Relaxed structures: amorphous SiO2/HfO2 with an oxide layer of 75% Y and 25% V

Each slab has the added oxide between SiO2 below and HfO2 above. Learned potentials melted, quenched and relaxed it. DFT then relaxed only its middle, for up to 12 steps.

A slab (Hf24O110Si24V2Y6), relaxed in r2SCAN:
166
Lattice="10.5 0 0 0 10.5 0 0 0 29" pbc="T T F"
O 6.755 5.609 5.168
O 3.919 6.022 5.158
O 9.316 6.219 5.175
O 10.026 8.776 5.174
O 8.464 3.611 5.342
O 1.366 6.71 5.341
O 8.96 0.891 5.557
Si 8.218 5.173 5.741
Si 10.4 7.28 5.742
Si 5.292 5.45 5.841
O 2.693 2.35 5.855
O 5.055 3.831 5.909
O 0.951 0.298 6.022
Si 9.948 10.167 6.025
Si 2.692 6.386 6.192
Si 8.991 2.382 6.261
O 4.995 1.237 6.549
Si 4.161 2.634 6.527
O 0.071 2.704 6.534
Si 1.38 1.749 6.62
O 3.12 7.67 7.086
O 5.401 6.365 7.208
O 5.299 9.043 7.161
O 2.547 5.173 7.285
O 8.339 5.241 7.36
O 10.437 7.407 7.373
O 9.418 9.768 7.523
O 8.08 2.36 7.615
Si 5.199 0.071 7.675
Si 4.609 7.704 7.743
O 3.86 3.095 8.049
O 1.715 1.569 8.184
O 6.625 0.3 8.383
Si 9.597 8.398 8.373
Si 3.162 4.442 8.613
O 8.208 7.57 8.642
O 3.906 0.121 8.654
Si 7.733 1.375 8.843
Si 8.342 5.941 8.801
Si 2.61 0.853 9.345
O 4.743 7.804 9.342
O 1.736 4.3 9.437
O 9.802 5.576 9.418
O 9.111 0.73 9.556
O 4.185 5.053 9.68
O 7.203 5.302 9.713
O 1.474 10.254 9.832
O 10.012 8.824 9.88
O 7.314 2.12 10.215
Si 10.417 10.357 10.231
Si 0.638 5.195 10.258
O 2.865 1.744 10.628
Si 5.093 7.848 10.927
O 1.215 6.453 11.015
O 0.081 3.999 11.332
Si 4.207 5.097 11.325
Si 6.972 5.651 11.275
O 6.566 7.228 11.321
V 8.403 1.365 11.484
O 10.189 0.66 11.63
O 4.039 6.731 11.595
O 4.871 9.216 11.67
O 5.734 4.767 11.795
O 3.179 4.201 12.098
O 8.324 5.358 12.104
O 7.445 0.328 12.221
Y 1.868 2.612 12.268
O 8.583 2.755 12.498
Si 9.387 4.194 12.469
Y 2.133 7.739 12.536
O 0.959 9.28 13.447
Y 5.653 9.468 13.748
O 10.097 4.382 13.848
O 2.156 6.053 13.887
O 2.135 1.181 13.991
O 3.63 8.485 14.032
Si 1.111 10.475 14.474
O 7.615 9.225 14.588
O 10.139 0.64 14.857
O 2.719 3.755 15.3
V 2.366 5.389 15.385
O 5.803 7.625 15.428
O 5.379 2.543 15.533
O 8.252 6.707 15.645
Si 7.408 8.061 15.641
O 8.273 2.553 15.841
Y 9.23 4.801 15.781
Y 3.514 1.687 15.861
O 4.763 10.123 15.858
Si 9.618 1.687 15.962
Hf 3.581 8.449 15.96
O 1.783 10.008 15.955
O 0.24 2.878 16.133
O 0.847 5.816 16.208
O 3.591 6.317 16.223
Hf 6.425 2.807 17.115
O 7.436 4.619 17.258
O 7.384 8.555 17.265
Y 5.901 6.272 17.353
O 9.875 0.971 17.493
O 7.274 0.962 17.584
O 2.102 8.104 17.604
O 4.956 4.333 17.829
O 4.711 8.275 17.78
O 4.773 1.282 17.851
O 10.113 8.146 17.86
Hf 5.939 10.003 17.932
O 2.042 1.483 17.978
O 9.917 4.708 17.971
Hf 0.831 9.806 17.973
Hf 0.651 2.963 18.073
Hf 0.776 6.395 18.199
O 1.983 4.363 18.287
O 7.394 6.509 19.108
Hf 8.499 1.096 19.247
Hf 8.351 4.737 19.228
Hf 8.557 8.177 19.204
O 7.467 2.902 19.261
Hf 3.668 4.732 19.29
Hf 3.388 8.104 19.321
Hf 3.487 1.07 19.351
O 2.193 9.851 19.419
O 7.365 9.839 19.496
O 2.22 6.463 19.561
O 10.045 2.667 19.72
O 4.728 6.441 19.711
O 4.719 9.929 19.725
O 9.956 9.979 19.655
O 9.882 6.446 19.777
O 4.216 2.88 19.886
O 3.479 1.146 21.415
O 8.729 1.151 21.413
O 3.483 4.647 21.415
O 8.732 4.652 21.414
O 8.736 8.144 21.416
O 3.485 8.152 21.418
O 0.754 1.146 21.608
O 6.004 1.147 21.612
O 0.758 4.647 21.61
O 6.008 4.648 21.609
O 0.763 8.146 21.609
O 6.01 8.145 21.611
Hf 4.889 2.897 21.899
Hf 10.14 2.897 21.896
Hf 4.893 6.396 21.899
Hf 10.142 6.397 21.899
Hf 4.891 9.895 21.9
Hf 10.143 9.895 21.895
Hf 2.225 1.145 22.997
Hf 7.474 1.147 22.997
Hf 2.225 4.644 22.999
Hf 7.477 4.647 22.998
Hf 2.229 8.145 23
Hf 7.479 8.146 22.999
O 1.076 2.894 23.425
O 3.517 2.896 23.367
O 6.327 2.898 23.426
O 8.767 2.899 23.365
O 1.079 6.397 23.429
O 3.52 6.394 23.368
O 6.33 6.396 23.428
O 8.771 6.396 23.371
O 1.078 9.894 23.424
O 3.52 9.897 23.373
O 6.329 9.895 23.426
O 8.769 9.899 23.363

A slab (Hf24O110Si24V2Y6), relaxed in r2SCAN:
166
Lattice="10.5 0 0 0 10.5 0 0 0 30" pbc="T T F"
O 10.09 9.16 5.487
O 9.346 1.275 5.571
O 10.116 6.56 5.556
O 9.196 4.045 5.703
O 2.081 8.043 5.796
Si 0.441 7.893 6.068
O 7.469 5.895 6.237
Si 9.087 5.543 6.348
Si 9.2 10.285 6.263
O 4.703 9.292 6.387
O 7.614 9.796 6.359
Si 9.341 2.633 6.492
O 4.55 5.86 6.544
O 5.853 1.203 6.553
Si 3.198 8.731 6.869
Si 6.062 10.117 6.898
O 5.995 3.833 7.014
Si 6.083 5.442 7.01
O 0.166 2.857 7.394
Si 6.465 2.39 7.496
O 8.076 2.392 7.472
O 2.293 9.936 7.463
Si 3.392 6.002 7.745
O 0.282 7.858 7.71
O 10.027 10.475 7.668
O 1.754 5.787 7.811
O 9.614 5.577 7.925
O 3.493 7.612 8.021
Si 1.002 10.329 8.363
O 6.267 6.156 8.453
Si 0.398 6.431 8.52
O 6.15 9.936 8.515
O 3.85 4.76 8.714
O 1.461 1.271 8.944
Si 0.568 2.601 8.936
O 6.029 2.026 9.014
O 1.412 3.819 9.535
Si 6.261 0.564 9.694
O 0.934 9.411 9.69
O 9.777 2.284 9.876
Si 2.955 4.118 9.929
Si 6.222 6.029 10.085
O 0.39 6.795 10.07
O 3.695 2.76 10.288
O 7.746 0.536 10.356
O 6.34 4.437 10.422
O 4.839 6.739 10.554
Si 0.995 8.183 10.706
O 5.063 0.507 10.795
Si 8.854 1.562 10.986
O 2.838 5.198 11.118
O 7.32 6.728 11.095
O 2.516 7.852 11.121
Si 4.354 1.844 11.425
Si 3.512 6.623 11.455
O 8.07 2.765 11.731
Si 6.73 3.667 11.81
O 9.773 0.692 12.024
O 0.116 8.619 11.977
O 5.509 2.677 12.199
O 3.094 1.461 12.352
Si 7.4 6.42 12.726
O 6.933 4.841 12.905
Si 10.383 9.951 12.858
O 3.789 6.698 13.028
O 8.799 6.705 13.391
O 1.413 10.284 13.454
O 6.27 7.272 13.597
O 3.386 3.839 13.7
Si 2.65 0.895 13.77
O 9.498 9.463 14.124
Si 4.835 6.901 14.239
O 3.877 0.051 14.413
O 9.83 4.38 14.867
O 8.977 1.548 14.983
O 2.033 1.771 14.975
V 4.167 3.879 15.073
O 4.945 5.521 15.151
Y 9.842 6.58 15.206
O 1.408 6.923 15.347
O 4.136 7.869 15.323
Y 2.153 8.921 15.267
O 5.158 2.444 15.352
V 9.18 3.1 15.711
Hf 8.891 10.22 15.852
Hf 4.855 0.675 16.205
O 6.804 10.284 16.249
O 7.729 3.597 16.363
O 3.039 4.138 16.374
O 0.4 10.32 16.418
Y 3.179 6.301 16.815
O 9.252 8.28 16.789
O 3.15 10.157 16.755
Hf 1.71 1.447 16.933
O 10.355 2.728 17.004
O 3.631 1.935 17.461
O 1.871 8.125 17.689
O 4.853 5.162 18.228
O 4.887 7.955 18.172
Y 6.921 4.101 18.346
Hf 0.077 9.04 18.283
Y 6.823 9.188 18.265
O 8.875 10.341 18.315
O 5.105 0.039 18.409
O 8.943 5.211 18.43
O 1.908 5.263 18.443
O 1.553 0.056 18.634
O 1.587 2.708 18.68
Hf 3.395 9.204 18.66
Hf 3.523 3.65 18.767
Hf 10.219 3.633 18.955
O 8.432 2.615 19.067
O 5.492 2.767 19.17
O 10.423 7.485 19.621
O 7.268 7.595 19.648
Y 5.14 6.523 19.97
Hf 8.824 0.919 20.085
Hf 5.068 1.127 20.133
Hf 1.688 6.314 20.091
Hf 8.695 6.321 20.093
O 3.121 7.667 20.054
Hf 1.659 1.255 20.231
O 6.94 0.076 20.436
O 3.381 2.303 20.391
O 10.413 2.251 20.466
O 7.03 5.071 20.478
O 10.424 10.179 20.538
O 3.454 10.274 20.505
O 3.371 4.996 20.554
O 10.468 4.988 20.565
O 1.687 0.912 22.221
O 5.199 0.907 22.225
O 8.699 0.911 22.223
O 1.682 6.16 22.218
O 5.198 6.156 22.22
O 8.687 6.162 22.221
O 1.688 3.636 22.412
O 5.191 3.63 22.409
O 8.688 3.635 22.413
O 1.693 8.886 22.407
O 5.196 8.883 22.413
O 8.694 8.884 22.418
Hf 3.439 4.749 22.699
Hf 6.94 4.753 22.704
Hf 10.437 4.754 22.702
Hf 3.444 10.002 22.704
Hf 6.947 10.002 22.707
Hf 10.444 10.006 22.705
Hf 1.688 2.169 23.803
Hf 5.192 2.169 23.804
Hf 8.691 2.168 23.804
Hf 1.69 7.419 23.798
Hf 5.193 7.416 23.801
Hf 8.693 7.416 23.805
O 3.441 0.877 24.172
O 6.947 0.878 24.176
O 10.444 0.878 24.178
O 3.44 3.318 24.229
O 6.937 3.32 24.233
O 10.439 3.32 24.231
O 3.44 6.127 24.163
O 6.942 6.127 24.177
O 10.437 6.128 24.173
O 3.441 8.566 24.229
O 6.941 8.568 24.235
O 10.446 8.569 24.231

A slab (Hf24O110Si24V2Y6), relaxed in r2SCAN:
166
Lattice="10.5 0 0 0 10.5 0 0 0 29" pbc="T T F"
O 8.869 8.301 5.227
O 10.175 5.834 5.348
O 0.759 0.532 5.484
O 0.396 3.266 5.53
O 6.502 7.397 5.474
O 6.655 10.052 5.477
O 6.299 2.237 5.613
O 8.28 4 5.628
O 0.887 8.255 5.788
Si 10.03 7.358 5.915
Si 7.415 8.677 5.871
Si 9.808 4.388 6.022
O 5.803 4.938 6.026
Si 6.811 3.659 6.22
Si 0.844 1.93 6.335
Si 6.358 0.833 6.458
Si 0.954 9.727 6.47
Si 6.037 6.415 6.669
O 2.39 1.992 6.898
O 2.43 9.941 7.138
O 4.859 0.7 7.174
O 4.779 7.23 7.311
O 7.738 0.859 7.357
O 10.222 1.77 7.534
O 9.678 7.114 7.478
O 7.6 8.695 7.513
O 10.159 9.803 7.492
Si 3.263 0.778 7.608
O 9.866 4.404 7.637
O 6.827 3.411 7.816
O 7.197 6.24 7.828
Si 9.21 0.554 8.004
Si 8.287 7.394 8.246
O 2.878 5.903 8.378
O 4.265 3.652 8.635
Si 3.914 7.117 8.654
O 1.624 3.712 8.82
Si 5.838 3.501 9.07
Si 0.099 4.172 9.059
O 3.085 0.931 9.216
Si 2.979 4.499 9.226
O 3.242 8.363 9.424
O 8.807 0.182 9.519
O 5.934 2.086 9.825
O 4.98 6.618 9.806
O 8.51 7.665 9.768
O 0.068 5.582 9.854
O 9.961 3.087 10.109
O 6.497 4.611 10.082
Si 2.747 0.861 10.794
O 3.125 4.731 10.793
Si 5.869 5.86 10.881
Si 2.754 8.35 11.009
Si 8.366 0.126 11.064
O 1.389 7.483 11.088
Si 5.713 1.574 11.323
O 1.51 1.823 11.26
Si 0.374 6.25 11.286
O 2.325 9.886 11.285
O 6.772 0.331 11.414
Si 10.453 2.298 11.446
Si 8.33 7.649 11.365
O 4.162 1.156 11.578
O 6.811 7.062 11.551
O 9.413 1.111 11.738
O 8.555 9.187 11.803
O 9.466 6.713 11.94
O 3.829 7.798 12.094
O 5.337 5.199 12.281
O 6.138 2.642 12.427
O 0.967 5.285 12.409
O 10.207 3.165 12.808
Y 3.103 5.431 12.882
Si 5.79 3.936 13.335
Y 5.708 8.385 13.437
O 7.807 7.823 13.937
V 0.192 4.312 14.031
O 4.367 3.737 14.082
O 7.079 4.359 14.141
O 9.391 0.788 14.426
O 1.796 4.157 14.441
O 9.935 5.856 14.512
O 2.31 6.817 14.536
O 0.419 9.042 14.741
O 6.636 9.972 14.659
O 5.384 6.735 14.751
Hf 8.721 9.452 14.837
Y 7.579 6.068 15.237
O 4.205 9.134 15.394
O 1.457 1.61 15.478
O 10.043 3.59 15.552
Hf 0.577 7.225 15.576
Y 2.113 10.067 15.812
Y 3.177 3.038 15.879
Hf 3.784 7.057 15.907
Hf 10.004 1.571 16.032
O 6.187 1.858 16.224
O 9.215 8.076 16.339
Hf 5.588 10.412 16.302
O 3.528 5.138 16.558
O 8.32 0.018 16.65
O 3.845 0.941 16.72
O 2.024 8.013 16.894
O 6.157 4.372 17.069
O 0.775 5.857 17.218
O 8.407 5.619 17.283
O 0.46 0.034 17.352
O 8.599 2.761 17.419
V 6.865 2.878 17.404
O 4.826 6.996 17.645
Hf 10.017 4.422 17.679
O 0.669 2.772 18.035
Hf 9.11 9.332 18.092
O 3.735 3.138 18.175
Hf 4.495 5.034 18.327
O 5.464 10.195 18.358
O 7.428 8.349 18.668
Hf 4.409 1.424 18.825
O 6.26 2.387 18.922
Hf 1.514 7.09 18.922
Hf 0.902 1.133 19.023
Hf 8.134 6.521 19.048
O 10.054 7.77 18.954
Y 4.959 8.197 19.346
O 2.843 8.367 19.415
O 2.753 0.552 19.495
O 9.728 5.194 19.517
O 2.861 5.566 19.455
O 6.278 5.692 19.499
O 9.74 0.171 19.552
O 1.065 1.52 21.157
O 4.568 1.515 21.156
O 8.073 1.518 21.16
O 1.069 6.77 21.169
O 4.571 6.765 21.165
O 8.076 6.768 21.164
O 1.072 4.243 21.364
O 4.568 4.239 21.354
O 8.073 4.242 21.359
O 1.072 9.49 21.356
O 4.573 9.488 21.35
O 8.077 9.49 21.354
Hf 2.823 0.105 21.636
Hf 6.324 0.106 21.639
Hf 9.824 0.109 21.642
Hf 6.321 5.356 21.645
Hf 2.821 5.357 21.652
Hf 9.822 5.359 21.653
Hf 1.07 2.767 22.746
Hf 4.569 2.767 22.741
Hf 8.071 2.77 22.746
Hf 4.574 8.021 22.746
Hf 8.075 8.022 22.747
Hf 1.073 8.024 22.751
O 2.818 1.474 23.107
O 6.32 1.474 23.112
O 9.82 1.477 23.117
O 2.823 6.728 23.122
O 6.326 6.726 23.117
O 9.822 6.729 23.126
O 2.822 3.916 23.179
O 6.317 3.916 23.169
O 9.82 3.918 23.178
O 2.826 9.171 23.17
O 6.324 9.168 23.168
O 9.824 9.173 23.174

A slab (Hf24O110Si24V2Y6), relaxed in r2SCAN:
166
Lattice="10.5 0 0 0 10.5 0 0 0 29" pbc="T T F"
O 4.819 0.511 5.015
O 2.461 5.691 5.179
O 5.513 8.206 5.167
O 2.208 0.648 5.343
O 7.657 6.452 5.32
O 1.726 8.403 5.282
O 7.354 10.024 5.283
O 10.147 10.12 5.255
O 3.628 3.132 5.369
O 5.112 5.533 5.356
O 10.402 6.494 5.549
Si 5.764 9.775 5.61
Si 3.611 1.467 5.692
Si 3.704 4.766 5.782
Si 6.106 6.777 5.759
Si 1.471 6.856 5.816
Si 1.202 9.896 5.762
Si 8.765 9.824 6.1
Si 8.962 6.721 6.291
O 8.879 8.307 6.696
O 5.441 9.821 7.217
O 8.666 0.412 7.289
O 3.866 1.414 7.292
O 8.414 3.063 7.437
O 3.632 4.993 7.402
O 1.766 6.825 7.425
O 6.324 6.992 7.364
O 1.096 9.805 7.366
O 8.94 5.704 7.57
Si 5.03 0.634 8.109
Si 7.987 1.631 8.086
O 6.371 1.542 8.159
Si 3.048 6.274 8.247
Si 8.961 4.293 8.367
O 4.09 7.516 8.445
O 0.04 3.918 8.728
Si 5.691 7.413 8.799
Si 0.78 10.044 8.959
O 0.827 1.195 9.176
O 4.415 0.255 9.555
O 8.377 1.664 9.644
O 6.011 8.815 9.607
O 9.887 9.499 9.575
O 1.832 9.053 9.733
Si 0.661 2.732 9.752
O 8.177 4.249 9.767
O 2.505 6.304 9.793
O 6.189 6.306 9.879
O 2.061 3.119 10.466
Si 8.544 2.92 10.633
O 8.363 7.623 10.558
Si 2.429 7.771 10.556
Si 4.898 9.552 10.551
Si 9.056 9.048 10.919
O 10.106 2.8 11.025
O 3.849 8.415 11.046
Si 7.115 6.781 11.171
O 8.095 10.216 11.375
O 1.651 7.367 11.913
O 7.67 2.936 11.991
O 7.778 5.535 11.981
O 5.158 10.332 11.987
Si 2.316 2.92 12.075
O 6.22 7.566 12.215
O 3.969 2.747 12.25
O 9.996 8.73 12.252
O 1.921 1.357 12.484
V 4.697 1.306 12.969
O 1.622 3.986 13.008
Si 7.604 4.307 12.987
Si 0.789 8.159 13.03
Y 8.037 0.769 13.202
O 1.664 9.46 13.507
O 6.085 1.823 13.588
Si 1.275 0.514 13.696
O 6.174 4.386 13.749
O 10.192 0.828 13.8
Y 5.335 8.473 13.819
O 8.811 4.158 13.994
O 4.228 6.282 13.988
O 7.15 9.553 14.032
O 0.516 7.244 14.341
O 3.961 0.706 14.368
Y 0.239 4.918 14.412
V 4.793 4.925 14.681
O 3.607 3.659 15.043
O 1.65 0.939 15.248
O 8.222 0.986 15.534
O 6.218 7.99 15.818
Hf 10.064 1.381 15.905
O 0.43 3.248 15.86
Y 8.045 9.268 15.918
Hf 3.229 2.002 16.006
O 5.306 5.332 16.25
O 3.329 7.569 16.281
O 0.006 5.663 16.58
O 10.231 9.927 16.577
Y 1.268 7.489 16.748
O 4.809 1.607 17.073
Hf 4.983 7.363 17.203
O 2.254 2.536 17.729
Hf 0.628 4.102 17.708
O 7.312 9.674 17.928
O 10.088 1.8 17.979
O 2.013 5.559 18.033
O 7.394 5.683 17.986
Y 5.927 4.106 18.118
O 1.952 9.267 18.072
O 7.139 2.159 18.274
Hf 5.84 0.491 18.445
O 4.778 9.031 18.427
Hf 0.278 10.31 18.559
O 4.773 6.118 18.789
O 9.836 8.527 18.866
O 9.638 4.112 19.142
O 4.296 3.696 19.5
Hf 8.608 2.244 19.57
Hf 8.295 5.622 19.632
Hf 3.164 9.31 19.631
O 4.253 0.668 19.689
Hf 2.974 2.264 19.66
Hf 3.117 5.553 19.676
Hf 8.174 9.212 19.722
O 9.434 0.401 19.958
O 1.738 0.422 20.061
O 7.221 4.011 20.145
O 2.372 7.456 20.138
O 6.939 0.405 20.197
O 1.781 3.895 20.15
O 7.372 7.426 20.192
O 3.07 2.196 21.802
O 8.322 2.197 21.82
O 3.065 5.695 21.801
O 8.317 5.7 21.819
O 3.071 9.21 21.803
O 8.326 9.207 21.82
O 0.54 2.197 22.006
O 5.796 2.199 22.012
O 0.537 5.696 22.002
O 5.792 5.701 22.005
O 0.543 9.198 22.007
O 5.797 9.202 22.011
Hf 1.657 0.449 22.288
Hf 6.911 0.45 22.305
Hf 1.653 3.947 22.285
Hf 6.907 3.949 22.302
Hf 1.652 7.447 22.284
Hf 6.907 7.45 22.302
Hf 4.317 2.198 23.392
Hf 9.574 2.194 23.402
Hf 4.315 5.698 23.39
Hf 9.571 5.695 23.401
Hf 4.319 9.202 23.39
Hf 9.576 9.197 23.402
O 0.223 0.446 23.823
O 5.466 0.449 23.824
O 8.28 0.449 23.781
O 3.026 0.453 23.763
O 0.219 3.946 23.82
O 8.276 3.948 23.776
O 3.022 3.95 23.759
O 5.462 3.951 23.82
O 0.219 7.443 23.818
O 5.462 7.449 23.821
O 8.277 7.449 23.776
O 3.023 7.451 23.753

A slab (Hf24O110Si24V2Y6), relaxed in r2SCAN:
166
Lattice="10.5 0 0 0 10.5 0 0 0 29" pbc="T T F"
O 3.032 5.545 5.119
O 3.666 2.724 5.196
O 1.016 7.548 5.154
O 10.329 9.98 5.345
O 8.821 7.913 5.42
O 6.169 8.656 5.544
O 4.324 0.111 5.581
O 1.853 0.997 5.727
O 9.912 2.078 5.841
O 6.963 6.157 5.784
Si 2.386 6.914 5.801
O 3.54 8.05 5.782
Si 10.304 8.427 5.823
Si 3.625 4.202 5.886
Si 3.38 1.358 6.048
Si 7.364 7.682 6.088
Si 4.714 9.126 6.125
Si 0.332 0.782 6.163
O 7.902 3.769 6.272
O 5.187 4.408 6.253
O 10.488 4.592 6.564
Si 6.7 4.818 6.63
Si 9.413 3.357 6.708
O 2.556 3.998 7.109
O 1.871 6.428 7.285
Si 1.29 4.928 7.521
O 10.494 8.426 7.453
O 3.558 1.579 7.655
O 7.48 7.823 7.687
O 4.841 9.188 7.727
O 0.295 0.471 7.766
O 6.757 5.049 8.241
O 9.469 2.91 8.269
Si 10.331 9.633 8.542
O 4.723 3.605 8.869
Si 4.249 2.05 9.005
O 0.72 4.723 9.019
O 8.857 9.596 9.149
Si 7.77 8.379 9.177
Si 5.142 9.727 9.2
O 5.327 0.839 9.3
Si 5.601 4.878 9.415
Si 10.178 3.57 9.593
O 4.61 6.208 9.664
O 0.93 9.264 9.673
O 6.484 9.091 9.793
O 3.987 8.928 10.002
O 3.208 1.877 10.21
O 8.175 7.215 10.223
O 0.659 2.592 10.45
O 9.042 4.009 10.643
Si 4.035 7.437 10.626
O 6.252 4.481 10.853
Si 1.142 8.434 11.019
O 2.451 7.387 11.141
O 10.471 7.363 11.372
Si 8.881 7.275 11.702
Si 3.545 1.72 11.773
O 4.961 7.46 11.942
O 4.833 2.653 12.048
Si 0.796 2.77 12.075
O 3.808 0.163 12.175
Si 5.774 3.918 12.318
O 1.174 9.409 12.296
O 8.418 8.64 12.479
O 2.23 2.231 12.553
Hf 8.976 4.057 12.637
O 0.498 4.27 12.625
O 8.639 5.988 12.619
O 10.018 1.973 12.715
O 5.014 5.112 13.068
O 7.026 3.517 13.298
Si 5.145 6.707 13.379
O 7.764 0.304 13.455
Y 10.033 10.397 13.548
V 7.161 9.298 13.735
Y 1.869 7.702 13.759
Si 4.019 10.377 13.768
O 5.427 9.621 13.954
O 6.49 7.234 14.078
O 4.083 1.409 14.292
O 3.873 6.989 14.314
O 10.491 8.411 14.543
O 2.878 9.599 14.628
O 9.104 3.979 14.886
O 1.561 6.105 15.237
O 7.849 9.003 15.239
O 1.407 2.222 15.279
V 3.075 2.246 15.459
O 3.678 3.771 15.53
Hf 7.162 3.573 15.649
Hf 10.3 5.419 15.739
O 9.993 0.234 15.81
O 6.376 1.818 16
O 6.149 5.187 16.041
Y 3.603 5.821 16.265
O 9.013 6.764 16.324
Y 6.81 7.242 16.361
Hf 9.771 8.799 16.368
O 3.496 1.274 16.833
Y 10.324 2.18 16.846
Y 2.981 9.608 16.996
O 4.474 7.803 17.067
O 0.37 4.399 17.235
O 1.022 8.341 17.294
O 8.272 3.251 17.403
Hf 5.479 1.379 17.691
O 8.194 8.925 17.729
O 5.019 3.191 18.102
O 4.798 10.021 18.205
O 3.026 5.346 18.292
O 1.373 2.406 18.409
O 1.756 10.248 18.812
O 5.589 6.317 18.912
O 7.056 1.126 19.016
O 9.575 1.05 18.99
Hf 1.336 4.492 19.135
Hf 4.9 8.162 19.149
O 0.51 6.288 19.262
Hf 1.111 8.092 19.325
Hf 8.188 2.84 19.356
Hf 4.712 4.591 19.444
Hf 8.178 9.908 19.422
Hf 0.916 1.146 19.798
O 3.049 8.218 19.914
O 10.045 3.44 20.007
O 6.577 3.728 20.047
O 6.579 8.853 20.016
O 9.973 9.018 20.018
O 2.972 3.648 20.113
O 4.754 4.974 21.648
O 4.756 10.229 21.647
O 1.245 4.974 21.652
O 8.251 4.973 21.652
O 1.249 10.227 21.652
O 8.259 10.223 21.656
O 1.249 2.449 21.841
O 8.25 2.445 21.841
O 4.752 2.452 21.841
O 1.253 7.702 21.844
O 4.757 7.704 21.832
O 8.259 7.699 21.844
Hf 3 3.57 22.134
Hf 6.503 3.57 22.136
Hf 9.998 3.568 22.134
Hf 3.006 8.821 22.13
Hf 6.51 8.821 22.13
Hf 10.006 8.822 22.141
Hf 1.252 0.985 23.233
Hf 4.753 0.987 23.231
Hf 8.252 0.985 23.237
Hf 1.25 6.236 23.233
Hf 4.753 6.239 23.226
Hf 8.252 6.234 23.234
O 3.001 4.949 23.598
O 6.503 4.948 23.604
O 10 4.945 23.604
O 3.008 10.197 23.598
O 6.504 10.198 23.6
O 10.007 10.196 23.613
O 3.001 2.138 23.661
O 6.501 2.139 23.665
O 10 2.137 23.662
O 3.007 7.388 23.655
O 6.501 7.389 23.656
O 10.003 7.386 23.669
